Relaxed structures from a DFT study of the reaction CH3* + H* → CH2* + H2(g) (elimination from an adsorbed fragment; the group's H leaves with the other site's H, and its C atom bonds to that site) at two neighbouring top atoms (Si-CH3 and Si-H) on otherwise H-covered 4H-SiC(0001)

They can include metastable forms, forms that only their symmetry keeps from distorting, and reference structures, such as a clean host or a free molecule. Many lattices were held, and may come from another functional. Learned potentials proposed many of the starting structures, and made any amorphous part.

A slab (49 C, 26 H and 48 Si atoms), relaxed in r2SCAN+rVV10 with the first 36 atoms held:
123
Lattice="10.6518 0 0 -5.3259 9.2247 0 0 0 25" pbc="T T F"
H 1.775 0 6
H 7.101 0 6
H -0.888 1.538 6
H 4.438 1.538 6
H 1.775 3.075 6
H 7.101 3.075 6
H -0.888 4.612 6
H 4.438 4.612 6
H -3.551 6.15 6
H 1.775 6.15 6
H -0.888 7.687 6
H 4.438 7.687 6
C 1.775 0 7.08
C 7.101 0 7.08
C -0.888 1.538 7.08
C 4.438 1.538 7.08
C 1.775 3.075 7.08
C 7.101 3.075 7.08
C -0.888 4.612 7.08
C 4.438 4.612 7.08
C -3.551 6.15 7.08
C 1.775 6.15 7.08
C -0.888 7.687 7.08
C 4.438 7.687 7.08
Si 3.551 0 7.707
Si 8.877 0 7.707
Si 0.888 1.538 7.707
Si 6.213 1.538 7.707
Si -1.775 3.075 7.707
Si 3.551 3.075 7.707
Si 0.888 4.612 7.707
Si 6.213 4.612 7.707
Si -1.775 6.15 7.707
Si 3.551 6.15 7.707
Si -4.438 7.687 7.707
Si 0.888 7.687 7.707
C 3.55 0.001 9.589
C 8.877 0 9.588
C 0.888 1.538 9.589
C 6.213 1.538 9.588
C -1.774 3.075 9.589
C 3.55 3.075 9.589
C 0.888 4.612 9.589
C 6.213 4.612 9.588
C -1.775 6.15 9.588
C 3.55 6.149 9.588
C -4.438 7.688 9.588
C 0.887 7.687 9.588
Si 0.001 0.002 10.223
Si 5.325 0 10.221
Si 2.662 1.538 10.226
Si 7.989 1.538 10.222
Si 0.001 3.075 10.227
Si 5.324 3.075 10.224
Si -2.663 4.612 10.221
Si 2.662 4.611 10.225
Si 0.001 6.149 10.224
Si 5.325 6.15 10.222
Si -2.663 7.688 10.222
Si 2.663 7.687 10.222
C 0.001 0.002 12.114
C 5.325 0.001 12.11
C 2.662 1.539 12.119
C 7.989 1.538 12.111
C 0.001 3.075 12.119
C 5.324 3.075 12.114
C -2.662 4.612 12.111
C 2.662 4.611 12.118
C 0.001 6.148 12.114
C 5.325 6.15 12.111
C -2.663 7.688 12.111
C 2.663 7.686 12.111
Si 3.551 0 12.741
Si 8.877 -0.001 12.737
Si 6.214 1.538 12.737
Si -1.775 3.075 12.741
Si 6.214 4.612 12.737
Si 3.55 6.149 12.74
Si -1.776 6.15 12.737
Si -4.439 7.687 12.737
Si 0.887 7.688 12.737
Si 0.888 1.539 12.752
Si 3.549 3.075 12.752
Si 0.888 4.611 12.752
C 3.55 0 14.627
C 0.888 1.539 14.642
C 6.216 1.537 14.62
C -1.775 3.075 14.627
C 3.549 3.075 14.641
C 0.888 4.611 14.642
C 6.216 4.613 14.62
C 3.551 6.15 14.626
C -1.777 6.152 14.62
C 0.886 7.69 14.62
C 6.212 7.685 14.62
C 3.549 9.222 14.62
Si 7.101 0 15.239
Si 4.445 1.535 15.242
Si 9.759 1.533 15.242
Si 7.101 3.075 15.24
Si -0.893 4.617 15.243
Si 4.444 4.614 15.242
Si -3.551 6.15 15.239
Si 1.774 6.156 15.242
Si -0.887 7.687 15.24
Si 4.438 7.688 15.24
Si -3.552 9.218 15.243
Si 1.775 3.075 15.295
H 7.101 0 16.73
H 4.477 1.514 16.732
H 9.724 1.516 16.732
H 7.095 3.075 16.732
H -0.925 4.633 16.733
H 4.475 4.634 16.732
H -3.551 6.15 16.73
H 1.776 6.196 16.732
H -0.884 7.683 16.732
H 4.441 7.693 16.732
H -3.55 9.183 16.733
C 1.777 3.079 17.165
H 2.315 2.216 17.567
H 0.76 3.049 17.566
H 2.258 3.978 17.556

A slab (49 C, 26 H and 48 Si atoms), relaxed in r2SCAN+rVV10 with the first 36 atoms held:
123
Lattice="10.6518 0 0 -5.3259 9.2247 0 0 0 25" pbc="T T F"
H 1.775 0 6
H 7.101 0 6
H -0.888 1.538 6
H 4.438 1.538 6
H 1.775 3.075 6
H 7.101 3.075 6
H -0.888 4.612 6
H 4.438 4.612 6
H -3.551 6.15 6
H 1.775 6.15 6
H -0.888 7.687 6
H 4.438 7.687 6
C 1.775 0 7.08
C 7.101 0 7.08
C -0.888 1.538 7.08
C 4.438 1.538 7.08
C 1.775 3.075 7.08
C 7.101 3.075 7.08
C -0.888 4.612 7.08
C 4.438 4.612 7.08
C -3.551 6.15 7.08
C 1.775 6.15 7.08
C -0.888 7.687 7.08
C 4.438 7.687 7.08
Si 3.551 0 7.707
Si 8.877 0 7.707
Si 0.888 1.538 7.707
Si 6.213 1.538 7.707
Si -1.775 3.075 7.707
Si 3.551 3.075 7.707
Si 0.888 4.612 7.707
Si 6.213 4.612 7.707
Si -1.775 6.15 7.707
Si 3.551 6.15 7.707
Si -4.438 7.687 7.707
Si 0.888 7.687 7.707
C 0.885 1.537 9.587
C 6.212 1.537 9.588
C 3.551 3.078 9.588
C 8.873 3.079 9.582
C 0.892 4.617 9.585
C 6.21 4.617 9.593
C 3.554 6.148 9.597
C -1.772 6.152 9.597
C -4.433 7.682 9.585
C 0.885 7.682 9.593
C -1.775 9.221 9.588
C 3.547 9.22 9.582
Si 2.669 1.537 10.214
Si 7.991 1.537 10.211
Si -0.003 3.088 10.206
Si 5.326 3.078 10.224
Si 2.662 4.612 10.234
Si 7.985 4.617 10.223
Si 0.003 6.142 10.24
Si 5.329 6.158 10.241
Si -2.664 7.688 10.235
Si 2.659 7.682 10.224
Si 0 9.221 10.224
Si 5.323 9.211 10.206
C 2.662 1.537 12.096
C 7.996 1.537 12.093
C -0.01 3.095 12.079
C 5.327 3.079 12.114
C 2.665 4.609 12.135
C 7.98 4.621 12.112
C 0.006 6.13 12.15
C -2.66 7.69 12.136
C 2.654 7.678 12.112
C 0.001 9.22 12.115
C 5.316 9.204 12.079
C 5.332 6.169 12.15
Si 0.856 1.537 12.637
Si 3.552 0.008 12.748
Si 6.225 1.537 12.72
Si -1.78 3.085 12.716
Si 3.551 3.067 12.747
Si 3.546 9.214 12.716
Si 0.899 4.582 12.794
Si 6.211 4.62 12.754
Si -1.776 6.146 12.762
Si 3.55 6.153 12.762
Si -4.426 7.718 12.796
Si 0.885 7.679 12.756
C 0.801 1.538 14.44
C 3.562 0.025 14.638
C 6.248 1.537 14.588
C 3.562 3.051 14.637
C 8.864 3.09 14.593
C 6.207 4.626 14.642
C -1.772 6.145 14.65
C 3.554 6.155 14.649
C 0.881 7.672 14.645
C 3.538 9.209 14.592
C 0.918 4.541 14.747
C -4.407 7.758 14.752
Si 4.503 1.538 15.231
Si 9.732 1.537 15.152
Si 7.106 3.079 15.228
Si 1.78 9.22 15.229
Si 1.794 0.209 15.274
Si 1.793 2.868 15.272
Si -0.893 4.593 15.274
Si 4.428 4.606 15.255
Si 1.782 6.135 15.29
Si -3.544 6.161 15.29
Si -0.899 7.694 15.257
Si 4.432 7.706 15.276
H 9.715 1.536 16.64
H 7.118 0.027 16.72
C 1.883 1.542 16.747
H 4.637 1.537 16.709
H 7.116 3.049 16.719
H 4.423 4.604 16.748
H -0.905 7.697 16.75
H -0.971 4.571 16.764
H 7.128 6.084 16.778
H 1.803 6.193 16.78
H 4.349 7.728 16.765
H 0.936 1.536 17.292
H 2.689 1.541 17.48
H -3.737 7.8 18.633
H -3.745 8.545 18.637

A slab (49 C, 24 H and 48 Si atoms), relaxed in r2SCAN+rVV10 with the first 36 atoms held:
121
Lattice="10.6518 0 0 -5.3259 9.2247 0 0 0 25" pbc="T T F"
H 1.775 0 6
H 7.101 0 6
H -0.888 1.538 6
H 4.438 1.538 6
H 1.775 3.075 6
H 7.101 3.075 6
H -0.888 4.612 6
H 4.438 4.612 6
H -3.551 6.15 6
H 1.775 6.15 6
H -0.888 7.687 6
H 4.438 7.687 6
C 1.775 0 7.08
C 7.101 0 7.08
C -0.888 1.538 7.08
C 4.438 1.538 7.08
C 1.775 3.075 7.08
C 7.101 3.075 7.08
C -0.888 4.612 7.08
C 4.438 4.612 7.08
C -3.551 6.15 7.08
C 1.775 6.15 7.08
C -0.888 7.687 7.08
C 4.438 7.687 7.08
Si 3.551 0 7.707
Si 8.877 0 7.707
Si 0.888 1.538 7.707
Si 6.213 1.538 7.707
Si -1.775 3.075 7.707
Si 3.551 3.075 7.707
Si 0.888 4.612 7.707
Si 6.213 4.612 7.707
Si -1.775 6.15 7.707
Si 3.551 6.15 7.707
Si -4.438 7.687 7.707
Si 0.888 7.687 7.707
C 0.886 1.538 9.586
C 6.212 1.538 9.588
C 3.551 3.078 9.589
C 8.873 3.079 9.581
C 0.893 4.617 9.585
C 6.21 4.618 9.593
C 3.553 6.148 9.597
C -1.773 6.152 9.597
C -4.433 7.682 9.585
C 0.884 7.682 9.593
C -1.775 9.222 9.588
C 3.547 9.22 9.581
Si 2.669 1.538 10.214
Si 7.992 1.537 10.211
Si -0.003 3.088 10.206
Si 5.326 3.079 10.225
Si 2.662 4.612 10.234
Si 7.985 4.617 10.223
Si 0.003 6.142 10.24
Si 5.329 6.158 10.241
Si -2.664 7.688 10.234
Si 2.659 7.682 10.224
Si 0 9.222 10.224
Si 5.323 9.212 10.205
C 2.662 1.538 12.096
C 7.996 1.537 12.092
C -0.01 3.095 12.079
C 5.328 3.08 12.115
C 2.666 4.61 12.136
C 7.981 4.621 12.112
C 0.006 6.13 12.149
C 5.333 6.169 12.15
C -2.66 7.69 12.135
C 2.654 7.678 12.112
C 0.002 9.221 12.115
C 5.316 9.205 12.079
Si 0.856 1.538 12.637
Si 3.552 0.008 12.747
Si 6.225 1.538 12.72
Si -1.78 3.085 12.716
Si 3.551 3.068 12.748
Si 3.546 9.214 12.716
Si 0.9 4.582 12.794
Si 6.212 4.621 12.756
Si -1.776 6.146 12.761
Si 3.55 6.154 12.762
Si -4.426 7.718 12.794
Si 0.885 7.68 12.755
C 0.802 1.538 14.44
C 3.563 0.025 14.637
C 6.248 1.538 14.588
C 3.563 3.051 14.638
C 8.864 3.09 14.592
C 6.208 4.628 14.645
C -1.771 6.145 14.649
C 3.554 6.155 14.649
C 0.882 7.672 14.644
C 3.538 9.21 14.592
C 0.919 4.541 14.747
C -4.407 7.76 14.746
Si 4.503 1.538 15.231
Si 9.732 1.538 15.152
Si 7.106 3.08 15.229
Si 1.78 9.221 15.228
Si 1.794 0.208 15.272
Si 1.794 2.866 15.273
Si -0.893 4.593 15.274
Si 4.428 4.607 15.256
Si 1.783 6.135 15.29
Si -3.543 6.165 15.29
Si -0.898 7.694 15.256
Si 4.434 7.707 15.273
H 9.715 1.538 16.64
H 7.117 0.027 16.719
C 1.884 1.536 16.748
H 4.638 1.538 16.709
H 7.118 3.048 16.719
H 4.42 4.603 16.749
H -0.906 7.697 16.749
H -0.971 4.571 16.763
H -3.522 6.109 16.78
H 1.802 6.194 16.78
H 4.356 7.731 16.762
H 0.939 1.537 17.295
H 2.691 1.535 17.48
